Al4VO8 (C2/m)

Al4VO8 was built from Ga4VO8 (C2/m; itself a constructed crystal) by replacing Ga by Al.

How was it computed?
The geometry is from r2SCAN (VASP, 520 eV cutoff) under symmetry constraints. Values from PBEsol (VASP) and the machine-learned potential PET-OMat-S follow a separate relaxation.

Computing times, on virtual CPUs of a shared AMD EPYC server
Method | k-points | One run
r2SCAN (VASP) | 10×10×10 | not given
PBEsol (VASP) | 10×10×10 | not given
PET-OMat-S | n/a | under 1 s on 1 CPU
PBEsol+DMFT (w2dynamics) | 12×12×12 | 25 min on 8 CPUs
One run is the wall time to compute the 13-atom cell from scratch, at fixed geometry with those k-points, plus any analysis of its bands, orbitals and charges, which differs between methods. DMFT's k-points and times are for primitive cells, which can have fewer atoms, and one run covers its bands and all the iterations of its loop.

The density of states is a broadened average over interpolated bands, and can be 20% or more from the value at the Fermi level itself. The spins were started parallel, and another order may lie lower.

Where are the atoms?
The crystal is monoclinic (C2/m). Its primitive cell in fractional coordinates:
a, b, c = 2.934, 6.042, 7.74 Å; α, β, γ = 82.78°, 100.92°, 104.05°
O 0.8932 0.4725 0.3139
O 0.1068 0.5275 0.6861
O 0.8319 0.8865 0.7773
O 0.1681 0.1135 0.2227
O 0.6432 0.8309 0.4555
O 0.3568 0.1691 0.5445
O 0.5615 0.2038 0.9193
O 0.4385 0.7962 0.0807
V 0 0 0
Al 0.7622 0.1562 0.3681
Al 0.2378 0.8438 0.6319
Al 0.5405 0.3654 0.7156
Al 0.4595 0.6346 0.2844

What does the calculation predict?
Property | r2SCAN | PBEsol | PET-OMat-S
Band gap (eV) | 0.87 | 0.00 | n/a
Formation energy (eV/atom) | −3.189 | −2.939 | n/a
Spin moment per atom (μB) | 0.08 | 0.08 | n/a
Volume per atom (Å³) | 10.02 | 10.07 | 10.35
Bulk modulus (GPa) | n/a | n/a | 169
Density of states within 0.4 eV of E_F (states/eV per atom) | n/a | 0.22 | n/a

In r2SCAN the valence edge is mainly V d; the conduction edge is mainly V d. Dynamical mean-field theory (PBEsol+DMFT in w2dynamics; U = 5.8 eV and J = 0.64 eV on V d; a static U of 8 eV on O p) describes the paramagnet at 600 K. Such results depend on U and J, and a gap is typically 0.6 eV off. The paramagnet is an insulator, whose states are 84% V d just below the gap and 85% just above. It has a gap of about 0.4 eV and unscreened d moments of up to 1.0 μB.

What is known of its stability?
At 0 K, PET-OMat-S finds no imaginary vibration in a supercell of 26 atoms.